Relaxed structures: Pnma YFeO3(110) on P3221 SiO2(10-10)

1 cell of YFeO3(110) on 2 of SiO2(10-10), with [001] along [0001]; the film is strained by +3.6% and +2.5% in the plane and −1.8% along its normal. The learned potential PET-MAD placed the film on the substrate, for up to three pairs of terminations. DFT then relaxed up to 6 Å on each side of the interface, with the rest of the substrate held and the rest of the film rigid, and the same atoms of each slab alone.

The strained slab of Pnma YFeO3(110) alone (20 Fe, 60 O and 20 Y atoms), relaxed in r2SCAN+rVV10:
100
Lattice="0 5.3827 0 -9.748 0 0 0 0 35.84" pbc="T T F"
O -4.582 3.043 7.023
Y -6.604 3.953 7.046
O -6.5 0.698 7.113
O -8.744 4.606 7.465
Fe -8.188 0.909 8.155
Fe -3.337 3.733 8.157
O -7.085 2.722 8.737
Y -5.18 1.337 8.809
O -0.055 1.642 8.888
O -1.944 4.681 9.05
O -3.056 2.165 9.198
O -4.772 4.517 9.238
Y -9.556 3.79 9.343
O -7.398 0.067 9.695
Fe -1.607 1.048 9.988
Fe -6.478 3.807 10.345
O -5.387 2.24 10.851
O -8.207 3.208 11.146
Y -3.349 3.709 11.061
O -0.23 0.023 11.237
O -1.282 2.696 11.297
O -3.031 0.497 11.459
Y -7.934 1.03 11.642
O -5.785 4.868 11.827
Fe -4.761 1.097 12.388
Fe -9.684 3.798 12.372
O -3.776 2.712 13.008
Y -1.69 1.193 13.195
O -6.521 1.687 13.319
O -9.326 2.173 13.511
O -8.256 4.841 13.468
O -1.379 4.364 13.671
Y -6.135 3.876 13.79
O -4.119 0.036 13.986
Fe -7.937 1.091 14.6
Fe -3.065 3.786 14.598
O -2.009 2.15 15.213
Y -9.745 3.69 15.408
O -4.751 3.209 15.529
O -6.551 0.012 15.688
O -7.623 2.727 15.728
O -9.356 0.499 15.88
Y -4.439 0.996 16.005
O -2.357 4.855 16.191
Fe -1.345 1.091 16.808
Fe -6.22 3.784 16.807
O -0.336 2.712 17.424
Y -7.998 1.193 17.611
O -3.082 1.687 17.735
O -5.887 2.173 17.928
O -4.816 4.841 17.884
O -7.687 4.364 18.087
Y -2.695 3.876 18.207
O -0.68 0.036 18.403
Fe -4.497 1.091 19.017
Fe -9.373 3.786 19.015
O -8.317 2.15 19.629
Y -6.305 3.69 19.825
O -1.311 3.209 19.945
O -3.111 0.012 20.104
O -4.184 2.727 20.145
O -5.916 0.499 20.297
Y -0.999 0.996 20.421
O -8.665 4.855 20.608
Fe -7.653 1.091 21.225
Fe -2.78 3.784 21.224
O -6.644 2.712 21.841
Y -4.558 1.193 22.028
O -9.39 1.687 22.152
O -2.447 2.173 22.345
O -1.376 4.841 22.301
O -4.247 4.364 22.504
Y -9.004 3.876 22.624
O -6.988 0.036 22.82
Fe -1.058 1.091 23.433
Fe -5.933 3.786 23.431
O -4.942 2.18 23.984
Y -2.775 3.722 24.185
O -7.681 3.194 24.373
O -9.476 5.362 24.521
O -2.537 0.536 24.618
O -0.732 2.683 24.6
Y -7.395 1.004 24.749
O -5.363 4.951 24.935
Fe -4.264 1.143 25.458
Fe -9.126 3.735 25.797
O -3.347 2.773 26.092
Y -1.201 1.083 26.468
O -5.953 1.847 26.586
O -7.713 4.84 26.612
O -8.794 1.99 26.778
O -0.977 4.314 26.917
O -3.702 0.092 26.994
Y -5.566 4.045 26.97
Fe -7.414 1.048 27.62
Fe -2.524 3.535 27.65
O -1.999 1.853 28.352
Y -4.172 1.279 28.709
O -4.143 3.479 28.67
O -6.224 0.4 28.816

The interface (20 Fe, 120 O, 30 Si and 20 Y atoms), relaxed in r2SCAN+rVV10:
190
Lattice="0 5.3827 0 -9.748 0 0 0 0 57.6" pbc="T T F"
O -5.275 4.505 6.892
O -0.401 4.505 6.892
Si -4.905 3.753 8.143
Si -0.031 3.753 8.143
O -5.613 2.419 8.685
O -0.739 2.419 8.685
O -8.673 4.196 9.239
O -3.799 4.196 9.239
O -7.62 1.178 9.829
O -2.746 1.178 9.829
Si -6.153 1.794 10.075
Si -1.279 1.794 10.075
Si -8.588 5.38 10.351
Si -3.714 5.38 10.351
O -5.193 0.599 10.582
O -0.319 0.599 10.582
O -6.186 2.972 11.177
O -1.312 2.972 11.177
O -8.052 4.76 11.734
O -3.178 4.76 11.734
Si -7.129 3.579 12.338
Si -2.255 3.579 12.338
O -8.072 2.396 12.902
O -3.198 2.396 12.902
O -6.204 4.193 13.503
O -1.33 4.193 13.503
O -5.219 1.19 14.071
O -0.345 1.19 14.071
Si -8.616 1.794 14.297
Si -3.742 1.794 14.297
Si -6.179 0 14.597
Si -1.305 0 14.597
O -7.656 0.604 14.823
O -2.782 0.604 14.823
O -8.641 2.984 15.391
O -3.767 2.984 15.391
O -5.636 4.779 15.989
O -0.762 4.779 15.989
Si -9.575 3.588 16.557
Si -4.701 3.588 16.557
O -5.636 2.398 17.125
O -0.762 2.398 17.125
O -8.641 4.193 17.724
O -3.767 4.193 17.724
O -7.656 1.19 18.292
O -2.782 1.19 18.292
Si -6.179 1.794 18.518
Si -1.305 1.794 18.518
Si -8.616 0 18.818
Si -3.742 0 18.818
O -5.219 0.604 19.044
O -0.345 0.604 19.044
O -6.204 2.984 19.612
O -1.33 2.984 19.612
O -8.073 4.779 20.21
O -3.199 4.779 20.21
Si -7.138 3.588 20.778
Si -2.264 3.588 20.778
O -8.073 2.398 21.347
O -3.199 2.398 21.347
O -6.204 4.193 21.945
O -1.33 4.193 21.945
O -5.219 1.19 22.513
O -0.345 1.19 22.513
Si -8.616 1.794 22.739
Si -3.742 1.794 22.739
Si -1.3 0.003 23.036
Si -6.177 5.381 23.035
O -2.781 0.599 23.249
O -7.655 0.603 23.266
O -8.57 3.039 23.769
O -3.862 2.888 23.925
O -5.608 4.799 24.43
O -0.726 4.799 24.417
Si -9.517 3.607 24.94
Si -4.662 3.663 25.086
O -0.666 2.37 25.423
O -3.549 4.344 26.046
O -5.609 2.771 26.055
O -8.626 4.176 26.154
O -7.672 1.199 26.391
O -2.724 1.396 26.497
Si -1.235 1.963 26.88
Si -3.619 0.214 27.046
Si -8.621 0.089 27.108
Si -6.32 1.744 27.08
O -5.256 0.468 27.25
O -0.349 0.674 27.409
O -1.209 3.135 27.938
O -6.644 2.346 28.54
O -7.863 5.088 28.502
O -3.853 2.682 28.63
O -3.271 5.233 28.611
Y -5.468 4.131 29.034
Fe -3.788 1.336 29.792
Y -2.071 3.664 29.807
Fe -8.606 4.408 30.072
O -9.606 2.938 30.359
O -5.341 0.711 30.606
O -6.919 3.93 30.775
O -2.265 1.547 30.864
Y -7.322 1.754 30.986
O -4.156 3.599 30.961
O -9.135 0.375 31.261
Fe -0.553 1.998 31.938
Fe -5.392 4.661 31.994
O -1.588 3.585 32.501
Y -3.56 2.19 32.748
O -8.519 2.592 32.807
O -6.806 0.375 32.976
O -5.66 3.081 33.15
O -3.964 5.374 33.193
Y -8.881 4.777 33.348
O -1.147 0.927 33.48
Fe -2.216 4.716 34.045
Fe -7.078 2.021 34.1
O -3.216 3.098 34.739
Y -5.302 4.617 34.926
O -0.47 4.123 35.05
O -8.484 0.969 35.199
O -7.413 3.637 35.243
O -5.613 1.446 35.402
Y -0.857 1.934 35.522
O -2.872 0.392 35.718
Fe -3.927 2.024 36.33
Fe -8.803 4.719 36.331
O -4.983 3.66 36.944
Y -6.995 2.12 37.14
O -2.241 2.601 37.26
O -0.441 0.415 37.419
O -9.117 3.084 37.46
O -7.384 5.311 37.611
Y -2.553 4.815 37.736
O -4.635 0.955 37.922
Fe -0.772 2.026 38.539
Fe -5.647 4.719 38.54
O -6.656 3.098 39.156
Y -8.742 4.617 39.343
O -3.91 4.123 39.467
O -2.176 0.969 39.616
O -1.105 3.637 39.659
O -9.053 1.446 39.819
Y -4.296 1.934 39.938
O -6.312 0.392 40.135
Fe -7.367 2.024 40.746
Fe -2.494 4.719 40.748
O -8.423 3.66 41.361
Y -0.687 2.12 41.556
O -5.681 2.601 41.677
O -3.881 0.415 41.836
O -2.808 3.084 41.876
O -1.075 5.311 42.028
Y -5.992 4.815 42.153
O -8.074 0.955 42.339
Fe -4.211 2.026 42.955
Fe -9.087 4.719 42.957
O -0.348 3.098 43.572
Y -2.434 4.617 43.759
O -7.35 4.123 43.884
O -5.615 0.969 44.032
O -4.545 3.637 44.076
O -2.745 1.446 44.235
Y -7.736 1.934 44.355
O -0.004 0.392 44.551
Fe -1.059 2.024 45.163
Fe -5.934 4.719 45.165
O -2.077 3.662 45.796
Y -4.096 2.135 45.939
O -7.353 0.376 46.126
O -9.106 2.604 46.068
O -6.21 3.047 46.293
Y -9.451 4.797 46.538
O -4.476 5.317 46.485
O -1.724 0.971 46.707
Fe -7.655 1.91 47.284
Fe -2.766 4.803 47.412
O -3.759 3.154 47.986
O -9.023 0.909 48.318
Y -5.861 4.376 48.269
O -7.929 3.53 48.371
O -1.068 4.211 48.35
O -6.236 1.137 48.546
Y -1.291 1.968 48.709
O -3.243 0.646 49.041
Fe -4.579 1.886 49.216
Fe -9.241 4.382 49.58
O -5.609 3.057 50.142
Y -7.736 1.844 50.232
O -9.736 2.729 50.328
O -8.182 5.245 50.747

The strained slab of Pnma YFeO3(110) alone (20 Fe, 60 O and 20 Y atoms), relaxed in r2SCAN+rVV10:
100
Lattice="0 5.3827 0 -9.748 0 0 0 0 35.84" pbc="T T F"
O -4.86 2.599 6.785
O -3.263 0.085 7.221
Y -5.268 4.604 7.289
O -7.34 0.393 7.396
Fe -3.765 1.775 7.967
Fe -8.401 4.583 8.289
O -0.038 3.362 8.493
Y -1.945 4.692 8.832
O -6.737 3.835 8.96
O -5.056 0.849 9.152
O -2.158 1.497 9.239
O -3.924 3.582 9.199
Y -7.114 1.696 9.291
O -9.169 0.465 9.545
Fe -0.462 2.15 10.091
Fe -5.318 4.596 10.255
O -1.505 3.692 10.834
Y -3.49 2.104 11.025
O -8.477 2.661 11.016
O -6.784 0.345 11.256
O -5.603 3.058 11.414
O -3.896 5.31 11.488
Y -8.897 4.84 11.614
O -1.151 0.992 11.77
Fe -7.063 2.045 12.363
Fe -2.186 4.731 12.416
O -3.189 3.104 13.014
Y -5.275 4.623 13.201
O -0.443 4.129 13.326
O -8.457 0.975 13.474
O -7.386 3.644 13.518
O -5.586 1.452 13.677
Y -0.83 1.94 13.797
O -2.845 0.398 13.993
Fe -3.9 2.03 14.605
Fe -8.776 4.725 14.607
O -4.956 3.667 15.219
Y -6.968 2.126 15.415
O -2.214 2.607 15.536
O -0.414 0.421 15.694
O -9.09 3.09 15.735
O -7.357 5.317 15.887
Y -2.526 4.821 16.011
O -4.608 0.962 16.198
Fe -0.745 2.032 16.814
Fe -5.62 4.726 16.815
O -6.629 3.104 17.431
Y -8.715 4.623 17.618
O -3.883 4.129 17.742
O -2.149 0.975 17.891
O -1.078 3.644 17.935
O -9.026 1.452 18.094
Y -4.269 1.94 18.214
O -6.285 0.398 18.41
Fe -7.34 2.03 19.022
Fe -2.467 4.725 19.023
O -8.396 3.667 19.636
Y -0.66 2.126 19.832
O -5.654 2.607 19.952
O -3.854 0.421 20.111
O -2.781 3.09 20.152
O -1.048 5.317 20.304
Y -5.966 4.821 20.428
O -8.047 0.962 20.614
Fe -4.184 2.032 21.231
Fe -9.06 4.726 21.232
O -0.321 3.104 21.848
Y -2.407 4.623 22.035
O -7.323 4.129 22.159
O -5.588 0.975 22.308
O -4.518 3.644 22.352
O -2.718 1.452 22.511
Y -7.709 1.94 22.631
O -9.725 0.398 22.827
Fe -1.032 2.03 23.438
Fe -5.907 4.725 23.44
O -2.05 3.668 24.072
Y -4.069 2.141 24.214
O -9.079 2.611 24.344
O -7.326 0.382 24.402
O -6.183 3.053 24.568
Y -9.424 4.803 24.814
O -4.449 5.323 24.761
O -1.698 0.977 24.983
Fe -7.628 1.916 25.559
Fe -2.739 4.809 25.687
O -3.732 3.16 26.262
Y -5.834 4.382 26.544
O -8.996 0.915 26.594
O -7.902 3.536 26.646
O -1.041 4.217 26.625
O -6.21 1.144 26.822
Y -1.264 1.974 26.985
O -3.216 0.652 27.317
Fe -4.552 1.892 27.491
Fe -9.214 4.388 27.855
O -5.582 3.063 28.417
Y -7.709 1.85 28.507
O -9.709 2.735 28.603
O -8.155 5.251 29.022

The interface (20 Fe, 120 O, 30 Si and 20 Y atoms), relaxed in r2SCAN+rVV10:
190
Lattice="0 5.3827 0 -9.748 0 0 0 0 57.6" pbc="T T F"
O -8.764 3.945 7.289
O -3.89 3.945 7.289
O -6.995 0.761 7.528
O -2.122 0.761 7.528
Si -8.28 5.165 8.079
Si -3.406 5.165 8.079
Si -5.91 1.584 8.297
Si -1.036 1.584 8.297
O -9.342 1.032 8.385
O -4.468 1.032 8.385
O -6.19 2.802 9.241
O -1.316 2.802 9.241
O -7.778 4.863 9.643
O -2.904 4.863 9.643
Si -7.112 3.586 10.338
Si -2.238 3.586 10.338
O -8.122 2.469 10.913
O -3.248 2.469 10.913
O -6.176 4.16 11.525
O -1.302 4.16 11.525
O -5.216 1.18 12.048
O -0.342 1.18 12.048
Si -8.619 1.802 12.293
Si -3.745 1.802 12.293
Si -6.179 0 12.594
Si -1.305 0 12.594
O -7.656 0.604 12.819
O -2.782 0.604 12.819
O -8.641 2.984 13.388
O -3.767 2.984 13.388
O -5.636 4.779 13.986
O -0.762 4.779 13.986
Si -9.575 3.588 14.554
Si -4.701 3.588 14.554
O -5.636 2.398 15.122
O -0.762 2.398 15.122
O -8.641 4.193 15.72
O -3.767 4.193 15.72
O -7.656 1.19 16.288
O -2.782 1.19 16.288
Si -6.179 1.794 16.515
Si -1.305 1.794 16.515
Si -8.616 0 16.814
Si -3.742 0 16.814
O -5.219 0.604 17.04
O -0.345 0.604 17.04
O -6.204 2.984 17.609
O -1.33 2.984 17.609
O -8.073 4.779 18.207
O -3.199 4.779 18.207
Si -7.138 3.588 18.775
Si -2.264 3.588 18.775
O -8.073 2.398 19.343
O -3.199 2.398 19.343
O -6.204 4.193 19.941
O -1.33 4.193 19.941
O -5.219 1.19 20.51
O -0.345 1.19 20.51
Si -8.616 1.794 20.736
Si -3.742 1.794 20.736
Si -6.179 0 21.035
Si -1.305 0 21.035
O -7.656 0.604 21.261
O -2.782 0.604 21.261
O -8.641 2.984 21.83
O -3.767 2.984 21.83
O -5.603 4.783 22.42
O -0.744 4.787 22.409
Si -4.631 3.641 23.029
Si -9.395 3.779 23.002
O -5.499 2.514 23.788
O -8.304 4.632 23.817
O -0.385 2.8 24.026
O -3.652 4.239 24.146
O -2.22 0.978 24.272
Si -1.071 1.788 25.049
O -7.052 1.076 25.144
Si -8.231 0.029 25.211
Si -3.211 0.031 25.151
Si -5.683 1.903 25.278
O -9.627 0.793 25.601
O -4.483 0.895 25.659
O -1.777 2.391 26.337
O -5.874 3.055 26.411
O -2.345 4.836 26.369
O -8.113 4.401 26.457
Si -7.156 3.408 27.38
Si -1.967 3.608 27.408
O -7.908 2.044 27.809
Y -9.541 0.409 28.118
O -0.542 3.728 28.181
O -3.057 3.587 28.578
O -1.76 0.96 28.711
O -7.017 4.236 28.767
Fe -3.023 5.258 29.653
Fe -7.852 2.542 29.815
O -9.108 1.129 30.118
Y -1.448 2.51 30.307
O -6.261 1.943 30.496
O -3.38 1.47 30.79
O -4.456 4.398 30.784
O -1.652 4.667 30.905
Y -6.53 5.153 30.947
O -8.594 3.766 31.06
Fe -4.746 2.605 31.568
Fe -9.708 5.35 31.794
O -0.932 1.595 32.336
O -7.956 0.554 32.604
Y -3.103 5.374 32.602
O -6.227 3.693 32.798
O -5.141 1.018 32.884
O -3.352 3.187 33.014
Y -8.294 2.735 33.146
O -0.534 4.247 33.331
Fe -1.636 2.62 33.922
Fe -6.509 5.329 33.926
O -2.634 1.012 34.547
Y -4.72 2.531 34.734
O -9.636 2.037 34.858
O -7.902 4.266 35.007
O -6.832 1.552 35.05
O -5.031 4.743 35.21
Y -0.275 5.231 35.329
O -2.29 3.688 35.525
Fe -8.221 2.633 36.139
Fe -3.345 5.321 36.137
O -4.401 1.575 36.751
Y -6.413 0.034 36.947
O -1.659 0.515 37.068
O -9.607 3.712 37.227
O -8.534 0.998 37.267
O -6.802 3.225 37.419
Y -1.971 2.729 37.544
O -4.053 4.252 37.73
Fe -5.065 2.634 38.348
Fe -0.19 5.323 38.346
O -6.074 1.012 38.963
Y -8.16 2.531 39.15
O -3.328 2.037 39.274
O -1.594 4.266 39.423
O -0.523 1.552 39.467
O -8.471 4.743 39.626
Y -3.714 5.231 39.746
O -5.73 3.688 39.942
Fe -1.912 2.633 40.556
Fe -6.785 5.321 40.554
O -7.841 1.575 41.168
Y -0.105 0.034 41.364
O -5.099 0.515 41.485
O -3.299 3.712 41.643
O -2.226 0.998 41.684
O -0.493 3.225 41.836
Y -5.411 2.729 41.96
O -7.492 4.252 42.147
Fe -8.505 2.634 42.764
Fe -3.63 5.323 42.763
O -9.514 1.012 43.38
Y -1.852 2.531 43.567
O -6.768 2.037 43.691
O -5.033 4.266 43.84
O -3.963 1.552 43.884
O -2.163 4.743 44.043
Y -7.154 5.231 44.163
O -9.17 3.688 44.359
Fe -5.352 2.633 44.972
Fe -0.477 5.321 44.971
O -1.468 1.544 45.523
Y -3.635 0.003 45.724
O -8.477 0.53 45.912
O -5.677 1.041 46.139
O -6.682 3.746 46.06
O -3.873 3.188 46.157
Y -8.763 2.72 46.288
O -1.046 4.156 46.474
Fe -2.146 2.582 46.997
Fe -7.032 5.372 47.336
O -3.062 0.952 47.631
Y -5.209 2.641 48.007
O -0.457 1.877 48.125
O -8.444 4.267 48.151
O -7.364 1.734 48.317
O -2.708 3.632 48.533
O -5.433 4.794 48.456
Y -0.844 5.062 48.509
Fe -3.886 0.19 49.189
Fe -8.743 2.676 49.159
O -4.411 1.871 49.891
O -2.267 0.246 50.209
Y -2.238 2.446 50.248
O -0.186 3.325 50.355
